Relaxed structures from a DFT study of an adlayer of atomic P on Ir(111)

They can include metastable forms and reference structures, such as a clean host or a free molecule. Learned potentials proposed many of the starting structures, and made any amorphous part.

A slab (Ir96P6), relaxed in rev-vdW-DF2 with the first 64 atoms held:
102
Lattice="10.9144 0 0 -5.4572 9.4522 0 0 0 27.5" pbc="T T F"
Ir 1.364 0.788 6
Ir 4.093 0.788 6
Ir 6.822 0.788 6
Ir 9.55 0.788 6
Ir 0 3.151 6
Ir 2.729 3.151 6
Ir 5.457 3.151 6
Ir 8.186 3.151 6
Ir -1.364 5.514 6
Ir 1.364 5.514 6
Ir 4.093 5.514 6
Ir 6.822 5.514 6
Ir -2.729 7.877 6
Ir 0 7.877 6
Ir 2.729 7.877 6
Ir 5.457 7.877 6
Ir 0 0 8.228
Ir 2.729 0 8.228
Ir 5.457 0 8.228
Ir 8.186 0 8.228
Ir -1.364 2.363 8.228
Ir 1.364 2.363 8.228
Ir 4.093 2.363 8.228
Ir 6.822 2.363 8.228
Ir -2.729 4.726 8.228
Ir 0 4.726 8.228
Ir 2.729 4.726 8.228
Ir 5.457 4.726 8.228
Ir -4.093 7.089 8.228
Ir -1.364 7.089 8.228
Ir 1.364 7.089 8.228
Ir 4.093 7.089 8.228
Ir 0 1.575 10.456
Ir 2.729 1.575 10.456
Ir 5.457 1.575 10.456
Ir 8.186 1.575 10.456
Ir -1.364 3.938 10.456
Ir 1.364 3.938 10.456
Ir 4.093 3.938 10.456
Ir 6.822 3.938 10.456
Ir -2.729 6.301 10.456
Ir 0 6.301 10.456
Ir 2.729 6.301 10.456
Ir 5.457 6.301 10.456
Ir -4.093 8.665 10.456
Ir -1.364 8.665 10.456
Ir 1.364 8.665 10.456
Ir 4.093 8.665 10.456
Ir 1.364 0.788 12.684
Ir 4.093 0.788 12.684
Ir 6.822 0.788 12.684
Ir 9.55 0.788 12.684
Ir 0 3.151 12.684
Ir 2.729 3.151 12.684
Ir 5.457 3.151 12.684
Ir 8.186 3.151 12.684
Ir -1.364 5.514 12.684
Ir 1.364 5.514 12.684
Ir 4.093 5.514 12.684
Ir 6.822 5.514 12.684
Ir -2.729 7.877 12.684
Ir 0 7.877 12.684
Ir 2.729 7.877 12.684
Ir 5.457 7.877 12.684
Ir 8.194 0.002 14.925
Ir -1.356 2.358 14.927
Ir 1.384 2.371 14.903
Ir 4.095 2.375 14.912
Ir 6.821 2.368 14.881
Ir -2.725 4.726 14.889
Ir -0.001 4.725 14.888
Ir 2.724 4.721 14.915
Ir 5.473 4.724 14.886
Ir -4.089 7.085 14.893
Ir -1.356 7.085 14.913
Ir 1.371 7.08 14.901
Ir 4.101 7.086 14.879
Ir -2.713 9.435 14.874
Ir 0.004 9.446 14.873
Ir 5.453 9.449 14.903
Ir 0.011 1.544 17.142
Ir 5.449 1.539 17.15
Ir -1.373 3.96 17.106
Ir 4.088 3.97 17.146
Ir 6.821 3.951 17.12
Ir -2.713 6.285 17.138
Ir 2.783 6.314 17.15
Ir 5.418 6.272 17.142
Ir -1.358 8.701 17.05
Ir 1.335 8.68 17.122
Ir 4.102 8.663 17.144
Ir 2.733 1.54 17.153
Ir -4.051 8.697 17.151
Ir 8.207 1.573 17.29
Ir 1.376 3.903 17.293
Ir -0.028 6.327 17.282
P 6.818 7.084 18.802
P 9.682 0.709 18.892
P 6.685 2.449 18.859
P 2.876 3.054 18.883
P -0.162 4.636 18.914
P 1.521 7.213 18.857

A slab (Ir96P8), relaxed in rev-vdW-DF2 with the first 64 atoms held:
104
Lattice="10.9144 0 0 -5.4572 9.4522 0 0 0 27.5" pbc="T T F"
Ir 1.364 0.788 6
Ir 4.093 0.788 6
Ir 6.822 0.788 6
Ir 9.55 0.788 6
Ir 0 3.151 6
Ir 2.729 3.151 6
Ir 5.457 3.151 6
Ir 8.186 3.151 6
Ir -1.364 5.514 6
Ir 1.364 5.514 6
Ir 4.093 5.514 6
Ir 6.822 5.514 6
Ir -2.729 7.877 6
Ir 0 7.877 6
Ir 2.729 7.877 6
Ir 5.457 7.877 6
Ir 0 0 8.228
Ir 2.729 0 8.228
Ir 5.457 0 8.228
Ir 8.186 0 8.228
Ir -1.364 2.363 8.228
Ir 1.364 2.363 8.228
Ir 4.093 2.363 8.228
Ir 6.822 2.363 8.228
Ir -2.729 4.726 8.228
Ir 0 4.726 8.228
Ir 2.729 4.726 8.228
Ir 5.457 4.726 8.228
Ir -4.093 7.089 8.228
Ir -1.364 7.089 8.228
Ir 1.364 7.089 8.228
Ir 4.093 7.089 8.228
Ir 0 1.575 10.456
Ir 2.729 1.575 10.456
Ir 5.457 1.575 10.456
Ir 8.186 1.575 10.456
Ir -1.364 3.938 10.456
Ir 1.364 3.938 10.456
Ir 4.093 3.938 10.456
Ir 6.822 3.938 10.456
Ir -2.729 6.301 10.456
Ir 0 6.301 10.456
Ir 2.729 6.301 10.456
Ir 5.457 6.301 10.456
Ir -4.093 8.665 10.456
Ir -1.364 8.665 10.456
Ir 1.364 8.665 10.456
Ir 4.093 8.665 10.456
Ir 1.364 0.788 12.684
Ir 4.093 0.788 12.684
Ir 6.822 0.788 12.684
Ir 9.55 0.788 12.684
Ir 0 3.151 12.684
Ir 2.729 3.151 12.684
Ir 5.457 3.151 12.684
Ir 8.186 3.151 12.684
Ir -1.364 5.514 12.684
Ir 1.364 5.514 12.684
Ir 4.093 5.514 12.684
Ir 6.822 5.514 12.684
Ir -2.729 7.877 12.684
Ir 0 7.877 12.684
Ir 2.729 7.877 12.684
Ir 5.457 7.877 12.684
Ir -1.355 2.347 14.909
Ir 1.373 2.366 14.913
Ir 4.087 2.373 14.914
Ir 6.817 2.366 14.876
Ir -2.724 4.72 14.87
Ir -0.001 4.727 14.881
Ir 2.727 4.734 14.925
Ir 5.46 4.733 14.889
Ir -4.09 7.085 14.892
Ir -1.365 7.088 14.901
Ir 1.365 7.095 14.891
Ir 4.096 7.091 14.892
Ir -5.445 9.442 14.931
Ir -2.716 9.442 14.892
Ir 0.004 9.448 14.868
Ir 2.742 9.447 14.934
Ir -0.012 1.552 17.113
Ir 5.481 1.551 17.122
Ir -1.377 3.945 17.086
Ir 4.095 3.933 17.116
Ir 6.824 3.935 17.117
Ir -2.717 6.255 17.089
Ir -1.334 8.679 17.111
Ir 1.328 8.677 17.097
Ir 5.457 6.241 17.206
Ir -0.052 6.305 17.238
Ir 2.725 6.302 17.217
Ir 2.739 1.591 17.253
Ir 8.2 1.574 17.286
Ir 1.365 3.913 17.282
Ir -4.065 8.659 17.262
Ir 4.112 8.679 17.316
P 9.685 0.896 18.948
P 6.68 2.442 18.868
P 2.869 3.233 18.926
P -0.186 4.621 18.904
P -3.951 6.912 18.889
P 1.279 7.271 18.888
P -2.554 9.422 18.912
P 4.103 7.007 18.959

A slab (Ir96P8), relaxed in rev-vdW-DF2 with the first 64 atoms held:
104
Lattice="10.9144 0 0 -5.4572 9.4522 0 0 0 27.5" pbc="T T F"
Ir 1.364 0.788 6
Ir 4.093 0.788 6
Ir 6.822 0.788 6
Ir 9.55 0.788 6
Ir 0 3.151 6
Ir 2.729 3.151 6
Ir 5.457 3.151 6
Ir 8.186 3.151 6
Ir -1.364 5.514 6
Ir 1.364 5.514 6
Ir 4.093 5.514 6
Ir 6.822 5.514 6
Ir -2.729 7.877 6
Ir 0 7.877 6
Ir 2.729 7.877 6
Ir 5.457 7.877 6
Ir 0 0 8.228
Ir 2.729 0 8.228
Ir 5.457 0 8.228
Ir 8.186 0 8.228
Ir -1.364 2.363 8.228
Ir 1.364 2.363 8.228
Ir 4.093 2.363 8.228
Ir 6.822 2.363 8.228
Ir -2.729 4.726 8.228
Ir 0 4.726 8.228
Ir 2.729 4.726 8.228
Ir 5.457 4.726 8.228
Ir -4.093 7.089 8.228
Ir -1.364 7.089 8.228
Ir 1.364 7.089 8.228
Ir 4.093 7.089 8.228
Ir 0 1.575 10.456
Ir 2.729 1.575 10.456
Ir 5.457 1.575 10.456
Ir 8.186 1.575 10.456
Ir -1.364 3.938 10.456
Ir 1.364 3.938 10.456
Ir 4.093 3.938 10.456
Ir 6.822 3.938 10.456
Ir -2.729 6.301 10.456
Ir 0 6.301 10.456
Ir 2.729 6.301 10.456
Ir 5.457 6.301 10.456
Ir -4.093 8.665 10.456
Ir -1.364 8.665 10.456
Ir 1.364 8.665 10.456
Ir 4.093 8.665 10.456
Ir 1.364 0.788 12.684
Ir 4.093 0.788 12.684
Ir 6.822 0.788 12.684
Ir 9.55 0.788 12.684
Ir 0 3.151 12.684
Ir 2.729 3.151 12.684
Ir 5.457 3.151 12.684
Ir 8.186 3.151 12.684
Ir -1.364 5.514 12.684
Ir 1.364 5.514 12.684
Ir 4.093 5.514 12.684
Ir 6.822 5.514 12.684
Ir -2.729 7.877 12.684
Ir 0 7.877 12.684
Ir 2.729 7.877 12.684
Ir 5.457 7.877 12.684
Ir 2.726 0.003 14.876
Ir 5.454 0.003 14.883
Ir 8.185 0.004 14.948
Ir 4.101 2.346 14.889
Ir 9.557 2.345 14.908
Ir 1.373 2.364 14.882
Ir 6.821 2.362 14.892
Ir -2.723 4.731 14.907
Ir -0.009 4.726 14.887
Ir 2.745 4.721 14.894
Ir 5.46 4.729 14.895
Ir -4.092 7.101 14.878
Ir -1.355 7.085 14.921
Ir 1.376 7.097 14.889
Ir 4.097 7.088 14.938
Ir 5.457 9.447 14.914
Ir 2.75 1.558 17.114
Ir 1.377 3.946 17.125
Ir 4.101 3.933 17.079
Ir 6.83 3.928 17.091
Ir -1.352 3.966 17.111
Ir 0.018 6.259 17.129
Ir -4.067 8.642 17.095
Ir -1.38 8.687 17.087
Ir 0.033 1.57 17.229
Ir 1.342 8.626 17.248
Ir 5.435 1.597 17.255
Ir 8.219 1.606 17.295
Ir -2.694 6.29 17.294
Ir 2.726 6.262 17.254
Ir 5.479 6.278 17.279
Ir 4.084 8.677 17.274
P 1.539 2.448 18.85
P 6.807 2.568 18.916
P 4.128 5.287 18.916
P -1.213 5.424 18.897
P -4.065 7.258 18.922
P -0.189 9.37 18.899
P 9.637 0.852 18.979
P 2.654 7.827 18.968

A slab (Ir96P8), relaxed in rev-vdW-DF2 with the first 64 atoms held:
104
Lattice="10.9144 0 0 -5.4572 9.4522 0 0 0 27.5" pbc="T T F"
Ir 1.364 0.788 6
Ir 4.093 0.788 6
Ir 6.822 0.788 6
Ir 9.55 0.788 6
Ir 0 3.151 6
Ir 2.729 3.151 6
Ir 5.457 3.151 6
Ir 8.186 3.151 6
Ir -1.364 5.514 6
Ir 1.364 5.514 6
Ir 4.093 5.514 6
Ir 6.822 5.514 6
Ir -2.729 7.877 6
Ir 0 7.877 6
Ir 2.729 7.877 6
Ir 5.457 7.877 6
Ir 0 0 8.228
Ir 2.729 0 8.228
Ir 5.457 0 8.228
Ir 8.186 0 8.228
Ir -1.364 2.363 8.228
Ir 1.364 2.363 8.228
Ir 4.093 2.363 8.228
Ir 6.822 2.363 8.228
Ir -2.729 4.726 8.228
Ir 0 4.726 8.228
Ir 2.729 4.726 8.228
Ir 5.457 4.726 8.228
Ir -4.093 7.089 8.228
Ir -1.364 7.089 8.228
Ir 1.364 7.089 8.228
Ir 4.093 7.089 8.228
Ir 0 1.575 10.456
Ir 2.729 1.575 10.456
Ir 5.457 1.575 10.456
Ir 8.186 1.575 10.456
Ir -1.364 3.938 10.456
Ir 1.364 3.938 10.456
Ir 4.093 3.938 10.456
Ir 6.822 3.938 10.456
Ir -2.729 6.301 10.456
Ir 0 6.301 10.456
Ir 2.729 6.301 10.456
Ir 5.457 6.301 10.456
Ir -4.093 8.665 10.456
Ir -1.364 8.665 10.456
Ir 1.364 8.665 10.456
Ir 4.093 8.665 10.456
Ir 1.364 0.788 12.684
Ir 4.093 0.788 12.684
Ir 6.822 0.788 12.684
Ir 9.55 0.788 12.684
Ir 0 3.151 12.684
Ir 2.729 3.151 12.684
Ir 5.457 3.151 12.684
Ir 8.186 3.151 12.684
Ir -1.364 5.514 12.684
Ir 1.364 5.514 12.684
Ir 4.093 5.514 12.684
Ir 6.822 5.514 12.684
Ir -2.729 7.877 12.684
Ir 0 7.877 12.684
Ir 2.729 7.877 12.684
Ir 5.457 7.877 12.684
Ir 2.729 0.009 14.88
Ir 5.455 0.002 14.882
Ir 8.183 0.005 14.947
Ir -1.35 2.36 14.923
Ir 1.379 2.366 14.883
Ir 4.114 2.363 14.904
Ir 6.823 2.36 14.897
Ir -0.011 4.72 14.886
Ir 2.728 4.714 14.885
Ir 5.453 4.722 14.897
Ir 8.17 4.718 14.908
Ir -4.086 7.088 14.879
Ir -1.362 7.09 14.887
Ir 1.382 7.086 14.905
Ir 4.098 7.088 14.908
Ir 5.454 9.449 14.902
Ir 2.755 1.569 17.093
Ir 4.074 3.938 17.105
Ir -1.378 3.958 17.134
Ir -2.687 6.3 17.128
Ir -0.016 6.303 17.111
Ir 2.746 6.294 17.091
Ir -4.058 8.672 17.104
Ir -1.375 8.663 17.094
Ir 0.036 1.554 17.225
Ir 5.44 1.567 17.247
Ir 6.848 3.944 17.221
Ir 5.467 6.328 17.235
Ir 8.237 1.586 17.261
Ir 1.399 3.97 17.266
Ir 1.36 8.615 17.3
Ir 4.095 8.651 17.28
P 1.568 2.294 18.895
P 5.28 4.705 18.888
P -0.136 4.843 18.866
P -3.913 7.205 18.854
P 2.718 7.644 18.93
P -0.187 9.341 18.913
P 9.639 0.815 18.969
P 6.855 2.384 18.952

A slab (Ir96P8), relaxed in rev-vdW-DF2 with the first 64 atoms held:
104
Lattice="10.9144 0 0 -5.4572 9.4522 0 0 0 27.5" pbc="T T F"
Ir 1.364 0.788 6
Ir 4.093 0.788 6
Ir 6.822 0.788 6
Ir 9.55 0.788 6
Ir 0 3.151 6
Ir 2.729 3.151 6
Ir 5.457 3.151 6
Ir 8.186 3.151 6
Ir -1.364 5.514 6
Ir 1.364 5.514 6
Ir 4.093 5.514 6
Ir 6.822 5.514 6
Ir -2.729 7.877 6
Ir 0 7.877 6
Ir 2.729 7.877 6
Ir 5.457 7.877 6
Ir 0 0 8.228
Ir 2.729 0 8.228
Ir 5.457 0 8.228
Ir 8.186 0 8.228
Ir -1.364 2.363 8.228
Ir 1.364 2.363 8.228
Ir 4.093 2.363 8.228
Ir 6.822 2.363 8.228
Ir -2.729 4.726 8.228
Ir 0 4.726 8.228
Ir 2.729 4.726 8.228
Ir 5.457 4.726 8.228
Ir -4.093 7.089 8.228
Ir -1.364 7.089 8.228
Ir 1.364 7.089 8.228
Ir 4.093 7.089 8.228
Ir 0 1.575 10.456
Ir 2.729 1.575 10.456
Ir 5.457 1.575 10.456
Ir 8.186 1.575 10.456
Ir -1.364 3.938 10.456
Ir 1.364 3.938 10.456
Ir 4.093 3.938 10.456
Ir 6.822 3.938 10.456
Ir -2.729 6.301 10.456
Ir 0 6.301 10.456
Ir 2.729 6.301 10.456
Ir 5.457 6.301 10.456
Ir -4.093 8.665 10.456
Ir -1.364 8.665 10.456
Ir 1.364 8.665 10.456
Ir 4.093 8.665 10.456
Ir 1.364 0.788 12.684
Ir 4.093 0.788 12.684
Ir 6.822 0.788 12.684
Ir 9.55 0.788 12.684
Ir 0 3.151 12.684
Ir 2.729 3.151 12.684
Ir 5.457 3.151 12.684
Ir 8.186 3.151 12.684
Ir -1.364 5.514 12.684
Ir 1.364 5.514 12.684
Ir 4.093 5.514 12.684
Ir 6.822 5.514 12.684
Ir -2.729 7.877 12.684
Ir 0 7.877 12.684
Ir 2.729 7.877 12.684
Ir 5.457 7.877 12.684
Ir 2.733 0.002 14.871
Ir 8.182 -0.001 14.932
Ir 1.379 2.363 14.874
Ir 4.114 2.36 14.912
Ir 6.823 2.357 14.897
Ir 9.552 2.351 14.912
Ir -0.012 4.724 14.908
Ir 2.735 4.731 14.88
Ir 5.459 4.724 14.887
Ir 8.183 4.723 14.927
Ir -4.089 7.088 14.883
Ir -1.352 7.082 14.931
Ir 1.377 7.087 14.887
Ir 4.101 7.084 14.884
Ir -0.003 9.446 14.893
Ir 5.455 9.451 14.902
Ir 2.753 1.558 17.124
Ir 1.404 3.926 17.111
Ir 4.075 3.947 17.098
Ir -1.35 3.957 17.111
Ir 2.761 6.292 17.095
Ir -4.051 8.665 17.088
Ir -1.382 8.688 17.098
Ir 4.11 8.668 17.112
Ir 5.447 1.58 17.247
Ir 6.835 3.94 17.207
Ir 5.442 6.35 17.233
Ir 0.029 1.571 17.27
Ir 8.245 1.569 17.262
Ir -2.685 6.299 17.295
Ir 0.031 6.255 17.299
Ir 1.381 8.638 17.268
P 9.614 0.624 18.927
P 1.544 2.449 18.866
P 6.884 2.394 18.95
P 5.272 4.709 18.884
P -1.342 5.337 18.948
P 1.582 6.972 18.922
P -4.072 7.296 18.907
P -0.179 9.383 18.906

A slab (Ir96P10), relaxed in rev-vdW-DF2 with the first 64 atoms held:
106
Lattice="10.9144 0 0 -5.4572 9.4522 0 0 0 27.5" pbc="T T F"
Ir 1.364 0.788 6
Ir 4.093 0.788 6
Ir 6.822 0.788 6
Ir 9.55 0.788 6
Ir 0 3.151 6
Ir 2.729 3.151 6
Ir 5.457 3.151 6
Ir 8.186 3.151 6
Ir -1.364 5.514 6
Ir 1.364 5.514 6
Ir 4.093 5.514 6
Ir 6.822 5.514 6
Ir -2.729 7.877 6
Ir 0 7.877 6
Ir 2.729 7.877 6
Ir 5.457 7.877 6
Ir 0 0 8.228
Ir 2.729 0 8.228
Ir 5.457 0 8.228
Ir 8.186 0 8.228
Ir -1.364 2.363 8.228
Ir 1.364 2.363 8.228
Ir 4.093 2.363 8.228
Ir 6.822 2.363 8.228
Ir -2.729 4.726 8.228
Ir 0 4.726 8.228
Ir 2.729 4.726 8.228
Ir 5.457 4.726 8.228
Ir -4.093 7.089 8.228
Ir -1.364 7.089 8.228
Ir 1.364 7.089 8.228
Ir 4.093 7.089 8.228
Ir 0 1.575 10.456
Ir 2.729 1.575 10.456
Ir 5.457 1.575 10.456
Ir 8.186 1.575 10.456
Ir -1.364 3.938 10.456
Ir 1.364 3.938 10.456
Ir 4.093 3.938 10.456
Ir 6.822 3.938 10.456
Ir -2.729 6.301 10.456
Ir 0 6.301 10.456
Ir 2.729 6.301 10.456
Ir 5.457 6.301 10.456
Ir -4.093 8.665 10.456
Ir -1.364 8.665 10.456
Ir 1.364 8.665 10.456
Ir 4.093 8.665 10.456
Ir 1.364 0.788 12.684
Ir 4.093 0.788 12.684
Ir 6.822 0.788 12.684
Ir 9.55 0.788 12.684
Ir 0 3.151 12.684
Ir 2.729 3.151 12.684
Ir 5.457 3.151 12.684
Ir 8.186 3.151 12.684
Ir -1.364 5.514 12.684
Ir 1.364 5.514 12.684
Ir 4.093 5.514 12.684
Ir 6.822 5.514 12.684
Ir -2.729 7.877 12.684
Ir 0 7.877 12.684
Ir 2.729 7.877 12.684
Ir 5.457 7.877 12.684
Ir 1.366 2.356 14.948
Ir 4.099 2.357 14.899
Ir 6.82 2.364 14.876
Ir 9.55 2.355 14.923
Ir -2.72 4.732 14.87
Ir 0.004 4.73 14.892
Ir 2.737 4.728 14.889
Ir 5.471 4.735 14.863
Ir -4.091 7.093 14.872
Ir -1.362 7.097 14.888
Ir 1.363 7.095 14.886
Ir 4.093 7.097 14.873
Ir -2.721 9.444 14.928
Ir 0.001 9.446 14.903
Ir 2.722 9.446 14.942
Ir 5.458 9.445 14.956
Ir -1.343 3.937 17.088
Ir 4.112 3.93 17.064
Ir 6.841 3.947 17.063
Ir -2.722 6.23 17.137
Ir 5.466 6.235 17.135
Ir 2.747 6.263 17.139
Ir 5.462 1.602 17.195
Ir 8.197 1.581 17.242
Ir 0.017 6.255 17.178
Ir -4.069 8.659 17.245
Ir -1.368 8.666 17.235
Ir 2.766 1.582 17.28
Ir 1.396 3.948 17.282
Ir 1.375 8.66 17.289
Ir 4.096 8.65 17.251
Ir 0.004 1.571 17.481
P 6.825 2.593 18.885
P 2.964 3.284 18.92
P -1.4 6.976 18.908
P 1.413 6.979 18.93
P 4.12 6.973 18.908
P 6.822 6.967 18.899
P 5.414 0.089 18.957
P 1.562 0.659 19.028
P 9.345 0.671 19.017
P -0.14 3.45 18.963

A slab (Ir96P10), relaxed in rev-vdW-DF2 with the first 64 atoms held:
106
Lattice="10.9144 0 0 -5.4572 9.4522 0 0 0 27.5" pbc="T T F"
Ir 1.364 0.788 6
Ir 4.093 0.788 6
Ir 6.822 0.788 6
Ir 9.55 0.788 6
Ir 0 3.151 6
Ir 2.729 3.151 6
Ir 5.457 3.151 6
Ir 8.186 3.151 6
Ir -1.364 5.514 6
Ir 1.364 5.514 6
Ir 4.093 5.514 6
Ir 6.822 5.514 6
Ir -2.729 7.877 6
Ir 0 7.877 6
Ir 2.729 7.877 6
Ir 5.457 7.877 6
Ir 0 0 8.228
Ir 2.729 0 8.228
Ir 5.457 0 8.228
Ir 8.186 0 8.228
Ir -1.364 2.363 8.228
Ir 1.364 2.363 8.228
Ir 4.093 2.363 8.228
Ir 6.822 2.363 8.228
Ir -2.729 4.726 8.228
Ir 0 4.726 8.228
Ir 2.729 4.726 8.228
Ir 5.457 4.726 8.228
Ir -4.093 7.089 8.228
Ir -1.364 7.089 8.228
Ir 1.364 7.089 8.228
Ir 4.093 7.089 8.228
Ir 0 1.575 10.456
Ir 2.729 1.575 10.456
Ir 5.457 1.575 10.456
Ir 8.186 1.575 10.456
Ir -1.364 3.938 10.456
Ir 1.364 3.938 10.456
Ir 4.093 3.938 10.456
Ir 6.822 3.938 10.456
Ir -2.729 6.301 10.456
Ir 0 6.301 10.456
Ir 2.729 6.301 10.456
Ir 5.457 6.301 10.456
Ir -4.093 8.665 10.456
Ir -1.364 8.665 10.456
Ir 1.364 8.665 10.456
Ir 4.093 8.665 10.456
Ir 1.364 0.788 12.684
Ir 4.093 0.788 12.684
Ir 6.822 0.788 12.684
Ir 9.55 0.788 12.684
Ir 0 3.151 12.684
Ir 2.729 3.151 12.684
Ir 5.457 3.151 12.684
Ir 8.186 3.151 12.684
Ir -1.364 5.514 12.684
Ir 1.364 5.514 12.684
Ir 4.093 5.514 12.684
Ir 6.822 5.514 12.684
Ir -2.729 7.877 12.684
Ir 0 7.877 12.684
Ir 2.729 7.877 12.684
Ir 5.457 7.877 12.684
Ir 5.459 4.725 14.847
Ir 1.369 2.359 14.924
Ir 4.095 2.353 14.911
Ir 6.819 2.361 14.89
Ir 9.548 2.364 14.936
Ir -2.729 4.73 14.89
Ir 0.001 4.734 14.902
Ir 2.734 4.726 14.884
Ir -4.083 7.092 14.911
Ir -1.361 7.1 14.907
Ir 1.366 7.088 14.885
Ir 4.096 7.085 14.884
Ir -0.007 9.444 14.907
Ir 2.722 9.447 14.902
Ir -5.451 9.451 14.923
Ir -2.726 9.451 14.89
Ir 5.489 1.56 17.085
Ir -2.699 6.282 17.085
Ir 2.744 6.293 17.072
Ir 2.743 1.582 17.231
Ir 1.389 3.93 17.194
Ir 4.111 3.933 17.164
Ir 6.836 3.93 17.157
Ir 0.03 6.261 17.237
Ir 5.471 6.289 17.164
Ir -4.092 8.649 17.231
Ir 4.113 8.648 17.193
Ir 1.415 8.659 17.238
Ir 8.188 1.562 17.251
Ir -1.352 3.944 17.252
Ir 0.006 1.573 17.356
Ir -1.353 8.659 17.432
P 5.652 0.242 18.945
P 2.83 3.188 18.929
P 8.085 3.207 18.947
P 5.474 4.716 18.889
P -1.476 6.799 18.945
P 1.57 6.971 18.9
P 5.477 7.771 18.929
P 2.57 0.092 18.997
P 9.483 0.68 18.987
P 0.059 3.265 18.987

A slab (Ir96P10), relaxed in rev-vdW-DF2 with the first 64 atoms held:
106
Lattice="10.9144 0 0 -5.4572 9.4522 0 0 0 27.5" pbc="T T F"
Ir 1.364 0.788 6
Ir 4.093 0.788 6
Ir 6.822 0.788 6
Ir 9.55 0.788 6
Ir 0 3.151 6
Ir 2.729 3.151 6
Ir 5.457 3.151 6
Ir 8.186 3.151 6
Ir -1.364 5.514 6
Ir 1.364 5.514 6
Ir 4.093 5.514 6
Ir 6.822 5.514 6
Ir -2.729 7.877 6
Ir 0 7.877 6
Ir 2.729 7.877 6
Ir 5.457 7.877 6
Ir 0 0 8.228
Ir 2.729 0 8.228
Ir 5.457 0 8.228
Ir 8.186 0 8.228
Ir -1.364 2.363 8.228
Ir 1.364 2.363 8.228
Ir 4.093 2.363 8.228
Ir 6.822 2.363 8.228
Ir -2.729 4.726 8.228
Ir 0 4.726 8.228
Ir 2.729 4.726 8.228
Ir 5.457 4.726 8.228
Ir -4.093 7.089 8.228
Ir -1.364 7.089 8.228
Ir 1.364 7.089 8.228
Ir 4.093 7.089 8.228
Ir 0 1.575 10.456
Ir 2.729 1.575 10.456
Ir 5.457 1.575 10.456
Ir 8.186 1.575 10.456
Ir -1.364 3.938 10.456
Ir 1.364 3.938 10.456
Ir 4.093 3.938 10.456
Ir 6.822 3.938 10.456
Ir -2.729 6.301 10.456
Ir 0 6.301 10.456
Ir 2.729 6.301 10.456
Ir 5.457 6.301 10.456
Ir -4.093 8.665 10.456
Ir -1.364 8.665 10.456
Ir 1.364 8.665 10.456
Ir 4.093 8.665 10.456
Ir 1.364 0.788 12.684
Ir 4.093 0.788 12.684
Ir 6.822 0.788 12.684
Ir 9.55 0.788 12.684
Ir 0 3.151 12.684
Ir 2.729 3.151 12.684
Ir 5.457 3.151 12.684
Ir 8.186 3.151 12.684
Ir -1.364 5.514 12.684
Ir 1.364 5.514 12.684
Ir 4.093 5.514 12.684
Ir 6.822 5.514 12.684
Ir -2.729 7.877 12.684
Ir 0 7.877 12.684
Ir 2.729 7.877 12.684
Ir 5.457 7.877 12.684
Ir 1.376 2.368 14.901
Ir 4.099 2.357 14.913
Ir 6.825 2.363 14.881
Ir 9.549 2.36 14.915
Ir -2.725 4.727 14.881
Ir 0 4.732 14.878
Ir 2.729 4.73 14.913
Ir 5.476 4.732 14.899
Ir 1.36 7.092 14.887
Ir 4.095 7.089 14.874
Ir 6.82 7.088 14.882
Ir -2.724 9.447 14.878
Ir -0.002 9.447 14.885
Ir 2.725 9.45 14.947
Ir 5.455 9.446 14.918
Ir -1.36 7.088 14.953
Ir -0.016 1.553 17.1
Ir 4.1 3.929 17.104
Ir 2.723 1.597 17.24
Ir 5.457 1.578 17.179
Ir -1.345 3.905 17.159
Ir 1.394 3.901 17.248
Ir 6.782 3.93 17.179
Ir 5.441 6.249 17.178
Ir -2.706 6.3 17.177
Ir -0.013 6.276 17.228
Ir 2.743 6.281 17.172
Ir -1.378 8.639 17.224
Ir -4.102 8.677 17.161
Ir 1.371 8.656 17.175
Ir 8.214 1.563 17.321
Ir 4.109 8.669 17.315
P 2.656 0.03 18.939
P 2.893 3.228 18.92
P -0.001 4.625 18.943
P -2.719 4.715 18.903
P 1.372 7.087 18.925
P 6.821 7.081 18.903
P 0.002 9.436 18.925
P 9.726 0.871 18.957
P 6.76 2.393 18.956
P 4.094 6.995 18.956
